Relaxed crystal structures

Li2FePd3 (Cmmm), relaxed in r2SCAN:
{"group": "Cmmm", "cell": {"a": 4.249, "b": 12.726, "c": 5.921}, "sites": [["Li", "2a", 0, 0, 0], ["Li", "2d", 0, 0, 0.5], ["Li", "4i", 0, 0.332, 0], ["Fe", "4j", 0, 0.3365, 0.5], ["Pd", "4l", 0, 0.5, 0.2472], ["Pd", "8n", 0, 0.168, 0.2519]]}

Fe4Pd5 (I4/mmm), relaxed in r2SCAN:
{"group": "I4/mmm", "cell": {"a": 7.934, "c": 3.989}, "sites": [["Fe", "8i", 0.3376, 0, 0], ["Pd", "2a", 0, 0, 0], ["Pd", "8h", 0.3292, 0.3292, 0]]}

MnFePd6 (P4/mmm), relaxed in r2SCAN:
{"group": "P4/mmm", "cell": {"a": 3.885, "c": 7.741}, "sites": [["Mn", "1a", 0, 0, 0], ["Fe", "1b", 0, 0, 0.5], ["Pd", "1c", 0.5, 0.5, 0], ["Pd", "1d", 0.5, 0.5, 0.5], ["Pd", "4i", 0, 0.5, 0.2549]]}

FePd6In (P4/mmm), relaxed in r2SCAN:
{"group": "P4/mmm", "cell": {"a": 3.949, "c": 7.796}, "sites": [["In", "1a", 0, 0, 0], ["Fe", "1b", 0, 0, 0.5], ["Pd", "1c", 0.5, 0.5, 0], ["Pd", "1d", 0.5, 0.5, 0.5], ["Pd", "4i", 0, 0.5, 0.2622]]}

FePd3 (I4/mmm), relaxed in r2SCAN:
{"group": "I4/mmm", "cell": {"a": 3.884, "c": 7.641}, "sites": [["Fe", "2a", 0, 0, 0], ["Pd", "2b", 0, 0, 0.5], ["Pd", "4d", 0, 0.5, 0.25]]}
